Relaxed structures from a DFT study of the Σ7 (321)[-111] symmetric tilt grain boundary in bcc W

They can include metastable forms and reference structures, such as a clean host or a free molecule. Learned potentials proposed many of the starting structures, and made any amorphous part.

One form of the boundary (W32), relaxed in r2SCAN:
{"group": "P2_1", "cell": {"a": 2.744, "b": 27.692, "c": 6.907, "beta": 97.61}, "sites": [["W", "2a", 0.0323, 0.0514, 0.1417], ["W", "2a", 0.0403, 0.4, 0.0755], ["W", "2a", 0.0968, 0.2107, 0.3637], ["W", "2a", 0.111, 0.6728, 0.2914], ["W", "2a", 0.1235, 0.7744, 0.344], ["W", "2a", 0.1793, 0.9283, 0.5697], ["W", "2a", 0.1821, 0.5212, 0.502], ["W", "2a", 0.2441, 0.0818, 0.7826], ["W", "2a", 0.2445, 0.3683, 0.7132], ["W", "2a", 0.303, 0.813, 0.9919], ["W", "2a", 0.3192, 0.6417, 0.9268], ["W", "2a", 0.3278, 0.2285, 0.9941], ["W", "2a", 0.3913, 0.96, 0.2137], ["W", "2a", 0.3962, 0.4907, 0.1455], ["W", "2a", 0.4524, 0.3334, 0.3629], ["W", "2a", 0.4603, 0.114, 0.4255]]}

One form of the boundary (W30), relaxed in r2SCAN:
{"group": "P2_1", "cell": {"a": 2.744, "b": 25.992, "c": 6.907, "beta": 97.61}, "sites": [["W", "2a", 0.0105, 0.7008, 0.4561], ["W", "2a", 0.0676, 0.9026, 0.7469], ["W", "2a", 0.0744, 0.531, 0.6781], ["W", "2a", 0.1368, 0.3687, 0.8906], ["W", "2a", 0.138, 0.0635, 0.9633], ["W", "2a", 0.2173, 0.6605, 0.1108], ["W", "2a", 0.222, 0.2199, 0.1752], ["W", "2a", 0.2309, 0.7686, 0.165], ["W", "2a", 0.2864, 0.9325, 0.3927], ["W", "2a", 0.2892, 0.4995, 0.323], ["W", "2a", 0.344, 0.3313, 0.5408], ["W", "2a", 0.3539, 0.0979, 0.6056], ["W", "2a", 0.4103, 0.81, 0.8142], ["W", "2a", 0.4258, 0.6273, 0.7467], ["W", "2a", 0.4991, 0.9663, 0.0362]]}

One form of the boundary (W60), relaxed in r2SCAN:
60
Lattice="2.7444 0 0 0.9148 13.6916 0 0 0 25.9659" pbc="T T T"
W 1.146 4.639 0.021
W 2.97 11.483 0.009
W 1.145 0.249 0.85
W 2.988 7.097 0.89
W 0.224 2.693 1.748
W 2.073 9.536 1.768
W 2.061 5.111 2.538
W 1.115 11.954 2.509
W 2.054 0.746 3.368
W 1.187 7.597 3.419
W 1.141 3.108 4.413
W 3.033 10.004 4.414
W 2.988 5.56 4.941
W 1.917 12.489 4.918
W 2.221 7.956 6.021
W 1.763 1.111 6.174
W 1.46 5.643 7.276
W 3.446 12.406 7.253
W 2.576 3.159 7.781
W 1.599 9.953 7.782
W 0.73 0.751 8.776
W 2.511 7.592 8.827
W 0.658 5.108 9.686
W 2.519 11.957 9.657
W 1.615 2.69 10.427
W 0.681 9.539 10.447
W 2.53 0.251 11.305
W 1.602 7.095 11.345
W 2.513 4.638 12.186
W 1.603 11.485 12.174
W 0.689 2.208 12.992
W 2.513 9.052 13.004
W 2.514 13.443 13.833
W 0.672 6.595 13.873
W 3.435 10.998 14.731
W 1.587 4.156 14.751
W 2.544 1.737 15.492
W 1.598 8.581 15.521
W 2.472 6.094 16.402
W 1.605 12.945 16.351
W 0.626 3.687 17.397
W 2.518 10.584 17.396
W 1.742 1.203 17.901
W 0.671 8.131 17.924
W 1.438 5.735 19.004
W 1.896 12.581 19.157
W 0.214 1.286 20.236
W 2.2 8.048 20.259
W 2.061 3.738 20.765
W 1.083 10.533 20.764
W 1.148 6.1 21.81
W 2.929 12.94 21.759
W 1.14 1.735 22.64
W 3.002 8.583 22.669
W 2.978 4.152 23.43
W 2.044 11.002 23.41
W 2.057 6.597 24.328
W 1.129 13.441 24.288
W 2.056 2.206 25.157
W 1.146 9.054 25.169

The boundary's supercell (W150), relaxed in r2SCAN:
150
Lattice="7.3185 6.8458 0 -6.4037 6.8458 0 0 0 25.9923" pbc="T T T"
W -4.158 4.624 0.011
W -1.414 4.624 0.011
W 1.33 4.624 0.011
W 4.075 4.624 0.011
W 0.416 11.47 0.011
W -5.069 7.083 0.875
W -2.325 7.083 0.875
W 0.42 7.083 0.875
W 3.164 7.083 0.875
W 5.909 7.083 0.875
W -2.321 2.679 1.754
W 0.423 2.68 1.754
W -3.236 9.525 1.754
W -0.492 9.525 1.754
W 2.253 9.525 1.754
W -3.244 5.104 2.531
W -0.5 5.104 2.531
W 2.245 5.104 2.531
W 4.989 5.104 2.531
W 1.33 11.95 2.531
W -0.484 0.738 3.412
W -4.144 7.584 3.412
W -1.4 7.584 3.412
W 1.345 7.584 3.412
W 4.089 7.584 3.412
W -1.37 3.134 4.383
W 1.374 3.134 4.383
W -2.285 9.98 4.383
W 0.459 9.98 4.383
W 3.203 9.98 4.382
W -5.111 5.563 4.94
W -2.367 5.562 4.939
W 0.378 5.563 4.939
W 3.122 5.563 4.94
W 5.867 5.563 4.94
W 0.473 1.129 6.013
W -3.185 7.976 6.013
W -0.442 7.975 6.013
W 2.303 7.975 6.013
W 5.047 7.975 6.013
W -4.113 5.663 7.284
W -1.369 5.662 7.284
W 1.376 5.662 7.284
W 4.12 5.661 7.284
W 0.461 12.509 7.284
W -0.396 3.133 7.768
W 2.349 3.133 7.768
W -1.311 9.979 7.768
W 1.434 9.98 7.768
W 4.178 9.979 7.768
W 0.489 0.772 8.824
W -3.17 7.618 8.824
W -0.426 7.618 8.823
W 2.318 7.618 8.823
W 5.063 7.617 8.824
W -2.263 5.123 9.69
W 0.481 5.123 9.689
W 3.226 5.123 9.69
W -0.434 11.969 9.69
W 2.311 11.969 9.69
W -1.336 2.712 10.448
W 1.408 2.712 10.448
W -2.251 9.558 10.448
W 0.493 9.558 10.448
W 3.238 9.558 10.448
W -4.074 7.108 11.346
W -1.329 7.108 11.346
W 1.415 7.108 11.345
W 4.159 7.108 11.345
W 6.904 7.108 11.346
W -3.161 4.654 12.192
W -0.417 4.654 12.192
W 2.328 4.654 12.192
W -1.331 11.5 12.192
W 1.413 11.5 12.192
W 0.499 2.222 13.007
W -3.16 9.068 13.007
W -0.415 9.068 13.007
W 2.329 9.068 13.007
W 5.073 9.068 13.007
W -4.994 6.609 13.871
W -2.249 6.609 13.871
W 0.495 6.609 13.871
W 3.239 6.609 13.871
W 5.984 6.609 13.871
W -1.338 4.166 14.75
W 1.406 4.166 14.75
W 4.151 4.166 14.75
W 0.492 11.012 14.75
W 3.236 11.012 14.75
W -0.415 1.742 15.528
W -4.075 8.588 15.527
W -1.33 8.588 15.527
W 1.415 8.588 15.527
W 4.159 8.588 15.527
W -3.175 6.108 16.408
W -0.43 6.108 16.408
W 2.315 6.108 16.408
W 5.059 6.108 16.408
W 1.399 12.954 16.408
W -2.289 3.712 17.378
W 0.456 3.712 17.379
W 3.2 3.711 17.379
W -0.459 10.557 17.379
W 2.285 10.558 17.379
W -4.952 8.129 17.936
W -2.207 8.129 17.936
W 0.537 8.129 17.936
W 3.282 8.129 17.936
W 6.026 8.129 17.936
W -4.133 5.717 19.009
W -1.389 5.717 19.009
W 1.357 5.717 19.009
W 4.1 5.716 19.009
W 0.441 12.562 19.009
W 0.454 1.183 20.281
W -3.205 8.03 20.28
W -0.461 8.03 20.28
W 2.283 8.03 20.28
W 5.028 8.029 20.28
W -3.263 3.712 20.765
W -0.519 3.712 20.764
W 2.226 3.712 20.764
W -1.434 10.559 20.764
W 1.311 10.558 20.764
W -4.148 6.074 21.82
W -1.403 6.074 21.819
W 1.34 6.074 21.82
W 4.085 6.074 21.82
W 0.426 12.919 21.82
W -1.396 1.723 22.686
W 1.348 1.723 22.686
W -2.311 8.569 22.686
W 0.433 8.569 22.686
W 3.178 8.569 22.686
W -2.323 4.134 23.444
W 0.421 4.134 23.444
W 3.166 4.134 23.444
W -0.493 10.98 23.445
W 2.251 10.98 23.444
W -5.989 6.584 24.342
W -3.245 6.584 24.342
W -0.5 6.584 24.342
W 2.244 6.584 24.342
W 4.989 6.584 24.342
W -0.498 2.192 25.188
W 2.246 2.192 25.188
W -1.413 9.037 25.188
W 1.331 9.037 25.188
W 4.076 9.037 25.188

The cleaved cell (W30), relaxed in r2SCAN:
30
Lattice="2.7444 0 0 -0.9148 6.8458 0 0 0 38.9923" pbc="T T F"
W 1.319 5.561 7.262
W 2.271 3.163 8.018
W 0.516 0.738 8.726
W 0.495 5.129 9.619
W 1.428 2.678 10.452
W 2.345 0.234 11.296
W -0.426 4.629 12.177
W 0.497 2.188 12.999
W 0.493 6.586 13.846
W 1.408 4.146 14.723
W 2.331 1.722 15.497
W -0.434 6.083 16.376
W 0.448 3.697 17.363
W 1.449 1.257 17.902
W 1.34 5.714 18.992
W 0.452 1.221 20.237
W 2.23 3.733 20.747
W 1.352 6.104 21.786
W 1.357 1.749 22.65
W 0.433 4.164 23.418
W -0.487 6.609 24.309
W 2.256 2.218 25.145
W 1.342 4.65 25.974
W 1.339 0.254 26.822
W 0.449 2.708 27.694
W -0.466 5.145 28.536
W 2.261 0.752 29.375
W 1.366 3.206 30.265
W 0.374 5.633 30.971
W 0.341 1.184 31.73
